Relaxed structures: P6/mmm YSi2(10-11) on P-3m1 Ta2C(0001)

3 cells of YSi2(10-11) on 8 of Ta2C(0001), with [01-1-1] along [5-4-10]; the film is strained by +1.7% and +1.2% in the plane and −0.9% along its normal. The learned potential PET-MAD placed the film on the substrate, for up to three pairs of terminations. DFT then relaxed up to 6 Å on each side of the interface, with the rest of the substrate held and the rest of the film rigid, and the same atoms of each slab alone.

The interface (24 C, 30 Si, 48 Ta and 15 Y atoms), relaxed in r2SCAN+rVV10:
117
Lattice="-1.5513 8.0609 0 -7.7565 -2.6869 0 0 0 40.32" pbc="T T F"
Ta -6.204 -1.787 7.24
Ta -7.755 0.9 7.24
Ta -4.653 0.9 7.24
Ta -1.55 0.9 7.24
Ta -6.204 3.587 7.24
Ta -3.101 3.587 7.24
Ta -4.653 6.274 7.24
Ta -1.55 6.274 7.24
C -7.752 -2.683 8.507
C -6.201 0.004 8.507
C -3.098 0.004 8.507
C -7.752 2.691 8.507
C -4.649 2.691 8.507
C -1.547 2.691 8.507
C -6.201 5.378 8.507
C -3.098 5.378 8.507
Ta -7.752 -0.892 9.752
Ta -4.649 -0.892 9.752
Ta -6.2 1.795 9.752
Ta -3.098 1.795 9.752
Ta -7.752 4.482 9.752
Ta -4.649 4.482 9.752
Ta -1.546 4.482 9.752
Ta -3.098 7.169 9.752
Ta -6.205 -1.791 12.168
Ta -7.757 0.896 12.168
Ta -4.654 0.896 12.168
Ta -1.551 0.896 12.168
Ta -6.205 3.583 12.168
Ta -3.103 3.583 12.168
Ta -4.654 6.269 12.168
Ta -1.551 6.269 12.168
C -6.205 0 13.42
C -3.103 0 13.42
C 0 0 13.42
C -7.757 2.687 13.42
C -4.654 2.687 13.42
C -1.551 2.687 13.42
C -6.205 5.374 13.42
C -3.103 5.374 13.42
Ta -7.757 -0.896 14.672
Ta -4.654 -0.896 14.672
Ta -6.205 1.791 14.672
Ta -3.103 1.791 14.672
Ta -7.757 4.478 14.672
Ta -4.654 4.478 14.672
Ta -1.551 4.478 14.672
Ta -3.103 7.165 14.672
Ta -6.213 -1.787 17.111
Ta -7.758 0.864 17.124
Ta -4.655 0.894 17.108
Ta -1.525 0.912 17.124
Ta -6.199 3.57 17.084
Ta -3.098 3.579 17.122
Ta -4.64 6.27 17.084
Ta -1.551 6.271 17.108
C -3.079 0.008 18.322
C -7.752 2.662 18.322
C -4.664 2.697 18.345
C -6.198 5.369 18.301
C -3.117 5.377 18.345
C -7.751 -2.663 18.378
C -6.224 -0.017 18.378
C -1.527 2.672 18.414
Ta -4.631 -0.904 19.547
Ta -7.738 4.462 19.547
Ta -6.21 1.808 19.593
Ta -3.118 1.792 19.57
Ta -4.684 4.495 19.63
Ta -1.561 4.491 19.57
Ta -3.12 7.161 19.593
Ta -7.728 -0.913 19.818
Si -7.069 5.872 21.558
Si -2.182 0.627 21.699
Si -7.84 1.575 21.699
Si -6.133 3.465 21.726
Si -4.516 6.266 21.726
Y -5.106 0.428 22.35
Y -1.373 6.893 22.35
Y -3.069 3.562 22.356
Si -8.126 -0.683 22.6
Si -5.016 2.406 24.348
Si -3.041 5.827 24.348
Si -6.927 -1.375 24.466
Y -5.927 5.213 24.68
Y -2.195 0.749 24.829
Y -7.951 1.526 24.829
Si -5.197 0.133 25.207
Si -8.919 4.433 25.207
Si -3.235 3.659 25.268
Si -3.957 -0.7 26.984
Si -1.889 2.883 26.984
Si -7.577 3.778 26.984
Y -6.983 -1.341 27.417
Y -4.914 2.241 27.417
Y -2.846 5.824 27.417
Si -2.246 0.701 27.847
Si -7.935 1.597 27.847
Si -5.866 5.18 27.847
Si -0.854 -0.098 29.578
Si -6.542 0.798 29.578
Si -4.474 4.38 29.578
Y -3.895 -0.729 29.999
Y -1.826 2.853 29.999
Y -7.514 3.749 29.999
Si -6.875 -1.4 30.413
Si -4.806 2.182 30.413
Si -2.738 5.765 30.413
Si -3.618 1.5 32.366
Si -1.55 5.082 32.366
Si -7.238 5.978 32.366
Y -0.938 -0.05 32.472
Y -6.626 0.845 32.472
Y -4.557 4.428 32.472
Si -3.855 -0.75 33.135
Si -1.787 2.833 33.135
Si -7.475 3.728 33.135

The strained slab of P6/mmm YSi2(10-11) alone (30 Si and 15 Y atoms), relaxed in r2SCAN+rVV10:
45
Lattice="-1.5513 8.0609 0 -7.7565 -2.6869 0 0 0 25.6" pbc="T T F"
Si -2.13 0.628 7.089
Si -7.818 1.524 7.089
Si -5.749 5.107 7.089
Y -5.098 -0.047 7.733
Y -3.03 3.536 7.733
Y -8.718 4.431 7.733
Si -8.081 -0.713 7.827
Si -6.012 2.87 7.827
Si -3.944 6.452 7.827
Si -6.899 -1.397 9.795
Si -4.831 2.186 9.795
Si -2.762 5.769 9.795
Y -2.138 0.631 10.211
Y -7.826 1.526 10.211
Y -5.757 5.109 10.211
Si -5.16 -0.012 10.585
Si -3.092 3.571 10.585
Si -8.78 4.466 10.585
Si -3.858 -0.766 12.374
Si -1.79 2.817 12.374
Si -7.478 3.712 12.374
Y -6.884 -1.408 12.807
Y -4.815 2.175 12.807
Y -2.747 5.758 12.807
Si -2.147 0.635 13.238
Si -7.836 1.531 13.238
Si -5.767 5.114 13.238
Si -0.755 -0.164 14.968
Si -6.443 0.732 14.968
Si -4.375 4.314 14.968
Y -3.796 -0.795 15.39
Y -1.727 2.787 15.39
Y -7.415 3.683 15.39
Si -6.776 -1.466 15.804
Si -4.707 2.116 15.804
Si -2.639 5.699 15.804
Si -3.519 1.433 17.756
Si -1.451 5.016 17.756
Si -7.139 5.912 17.756
Y -0.839 -0.116 17.863
Y -6.527 0.779 17.863
Y -4.458 4.362 17.863
Si -3.756 -0.816 18.526
Si -1.688 2.767 18.526
Si -7.376 3.662 18.526
